Relaxed surfaces of ErCoGe2 (Cmcm)

Miller indices refer to the conventional cell with roughly a = 4.1 Å, b = 16.5 Å, c = 4.2 Å. A slab's termination, or an adsorbate's site, needn't be the most stable one. Unless it was free, the lattice is the bulk crystal's, which may come from another functional.

A (110) slab (4 Co, 4 Er and 8 Ge atoms), relaxed in RPBE:
16
Lattice="4.1593 0 0 0 8.6428 0 0 0 22.4318" pbc="T T F"
Ge 3.119 5.062 7.945
Er 1.04 2.743 8.107
Co 1.04 6.033 8.474
Ge 1.04 8.349 8.549
Ge 3.119 1.031 9.606
Co 3.119 3.356 9.836
Ge 1.04 4.567 10.313
Er 3.119 6.829 10.59
Er 1.04 1.813 11.842
Ge 3.119 4.076 12.119
Co 1.04 5.287 12.595
Ge 1.04 7.611 12.826
Ge 3.119 0.294 13.882
Co 3.119 2.609 13.958
Er 3.119 5.9 14.325
Ge 1.04 3.581 14.487

A (110) slab with C added as an adsorbate (1 C, 8 Co, 8 Er and 16 Ge atoms), relaxed in RPBE with the first 16 atoms held:
33
Lattice="8.3186 0 0 0 8.6428 0 0 0 22.4318" pbc="T T F"
Ge 3.119 5.062 6.695
Ge 7.279 5.062 6.695
Er 1.04 2.743 6.857
Er 5.199 2.743 6.857
Co 1.04 6.033 7.224
Co 5.199 6.033 7.224
Ge 1.04 8.349 7.299
Ge 5.199 8.349 7.299
Ge 3.119 1.031 8.356
Ge 7.279 1.031 8.356
Co 3.119 3.356 8.586
Co 7.279 3.356 8.586
Ge 1.04 4.567 9.063
Ge 5.199 4.567 9.063
Er 3.119 6.829 9.34
Er 7.279 6.829 9.34
Er 1.04 1.74 10.463
Er 5.199 1.806 10.533
Ge 3.142 4.067 10.876
Ge 7.256 4.067 10.876
Co 5.199 5.299 11.293
Co 1.04 5.152 11.455
Ge 5.199 7.637 11.51
Ge 1.04 7.514 11.623
Ge 3.133 0.262 12.63
Ge 7.265 0.262 12.63
Co 2.795 2.608 12.743
Co 7.603 2.608 12.743
C 1.04 2.43 12.838
Ge 5.199 3.524 13.085
Er 3.192 5.903 13.121
Er 7.206 5.903 13.121
Ge 1.04 4.11 13.97

A (110) slab with CH3 added as an adsorbate (1 C, 8 Co, 8 Er, 16 Ge and 3 H atoms), relaxed in RPBE with the first 16 atoms held:
36
Lattice="8.3186 0 0 0 8.6428 0 0 0 22.4318" pbc="T T F"
Ge 3.119 5.062 6.695
Ge 7.279 5.062 6.695
Er 1.04 2.743 6.857
Er 5.199 2.743 6.857
Co 1.04 6.033 7.224
Co 5.199 6.033 7.224
Ge 1.04 8.349 7.299
Ge 5.199 8.349 7.299
Ge 3.119 1.031 8.356
Ge 7.279 1.031 8.356
Co 3.119 3.356 8.586
Co 7.279 3.356 8.586
Ge 1.04 4.567 9.063
Ge 5.199 4.567 9.063
Er 3.119 6.829 9.34
Er 7.279 6.829 9.34
Er 1.036 1.779 10.503
Er 5.22 1.781 10.596
Ge 3.091 4.089 10.869
Ge 7.29 4.088 10.898
Co 1.04 5.287 11.296
Co 5.17 5.17 11.442
Ge 1.069 7.624 11.476
Ge 5.219 7.484 11.68
Ge 3.164 0.297 12.589
Ge 7.311 0.25 12.562
Co 3.329 2.62 12.66
Co 7.338 2.561 12.687
Ge 1.15 3.421 13.096
Ge 5.34 3.6 13.336
Er 2.856 5.916 13.265
Er 7.625 5.892 13.292
C 1.049 6.253 15.131
H 0.819 7.308 15.377
H 0.306 5.629 15.68
H 1.966 6.024 15.721

A (110) slab with CH3 added as an adsorbate (1 C, 8 Co, 8 Er, 16 Ge and 3 H atoms), relaxed in RPBE with the first 16 atoms held:
36
Lattice="8.3186 0 0 0 8.6428 0 0 0 22.4318" pbc="T T F"
Ge 3.119 5.062 6.695
Ge 7.279 5.062 6.695
Er 1.04 2.743 6.857
Er 5.199 2.743 6.857
Co 1.04 6.033 7.224
Co 5.199 6.033 7.224
Ge 1.04 8.349 7.299
Ge 5.199 8.349 7.299
Ge 3.119 1.031 8.356
Ge 7.279 1.031 8.356
Co 3.119 3.356 8.586
Co 7.279 3.356 8.586
Ge 1.04 4.567 9.063
Ge 5.199 4.567 9.063
Er 3.119 6.829 9.34
Er 7.279 6.829 9.34
Er 1.04 1.799 10.604
Er 5.199 1.799 10.581
Ge 3.133 4.078 10.86
Ge 7.265 4.078 10.86
Co 5.199 5.275 11.347
Co 1.04 5.217 11.39
Ge 1.04 7.563 11.581
Ge 5.199 7.605 11.604
Ge 3.118 0.312 12.626
Ge 7.28 0.312 12.626
Co 3.051 2.651 12.711
Co 7.347 2.651 12.711
Er 3.109 5.882 13.111
Er 7.289 5.882 13.111
Ge 5.199 3.539 13.206
Ge 1.04 3.678 13.471
C 1.04 4.973 15.221
H 0.157 5.621 15.42
H 1.922 5.621 15.42
H 1.04 4.221 16.022

A (110) slab with CH3 added as an adsorbate (1 C, 8 Co, 8 Er, 16 Ge and 3 H atoms), relaxed in RPBE with the first 16 atoms held:
36
Lattice="8.3186 0 0 0 8.6428 0 0 0 22.4318" pbc="T T F"
Ge 3.119 5.062 6.695
Ge 7.279 5.062 6.695
Er 1.04 2.743 6.857
Er 5.199 2.743 6.857
Co 1.04 6.033 7.224
Co 5.199 6.033 7.224
Ge 1.04 8.349 7.299
Ge 5.199 8.349 7.299
Ge 3.119 1.031 8.356
Ge 7.279 1.031 8.356
Co 3.119 3.356 8.586
Co 7.279 3.356 8.586
Ge 1.04 4.567 9.063
Ge 5.199 4.567 9.063
Er 3.119 6.829 9.34
Er 7.279 6.829 9.34
Er 1.036 1.831 10.568
Er 5.203 1.831 10.568
Ge 3.12 4.023 10.937
Ge 7.279 4.095 10.857
Co 1.055 5.306 11.328
Co 5.184 5.306 11.328
Ge 1.024 7.63 11.547
Ge 5.216 7.63 11.547
Ge 3.12 0.277 12.491
Ge 7.279 0.325 12.642
Co 7.279 2.633 12.705
Co 3.12 2.562 13.029
Er 7.279 5.941 13.042
Er 3.12 5.937 13.055
Ge 1.019 3.632 13.156
Ge 5.221 3.632 13.156
C 3.121 2.111 15.01
H 2.224 1.521 15.252
H 4.017 1.521 15.251
H 3.121 3.012 15.64

A (110) slab (8 Co, 8 Er and 16 Ge atoms), relaxed in RPBE with the first 16 atoms held:
32
Lattice="8.3186 0 0 0 8.6428 0 0 0 22.4318" pbc="T T F"
Ge 3.119 5.062 6.695
Ge 7.279 5.062 6.695
Er 1.04 2.743 6.857
Er 5.199 2.743 6.857
Co 1.04 6.033 7.224
Co 5.199 6.033 7.224
Ge 1.04 8.349 7.299
Ge 5.199 8.349 7.299
Ge 3.119 1.031 8.356
Ge 7.279 1.031 8.356
Co 3.119 3.356 8.586
Co 7.279 3.356 8.586
Ge 1.04 4.567 9.063
Ge 5.199 4.567 9.063
Er 3.119 6.829 9.34
Er 7.279 6.829 9.34
Er 1.041 1.807 10.59
Er 5.2 1.807 10.59
Ge 3.12 4.07 10.87
Ge 7.279 4.07 10.87
Co 1.04 5.281 11.345
Co 5.199 5.281 11.345
Ge 1.042 7.606 11.576
Ge 5.202 7.606 11.576
Ge 3.123 0.288 12.633
Ge 7.282 0.288 12.633
Co 3.126 2.603 12.711
Co 7.285 2.603 12.711
Er 3.122 5.895 13.075
Er 7.281 5.895 13.074
Ge 1.046 3.576 13.234
Ge 5.205 3.576 13.233
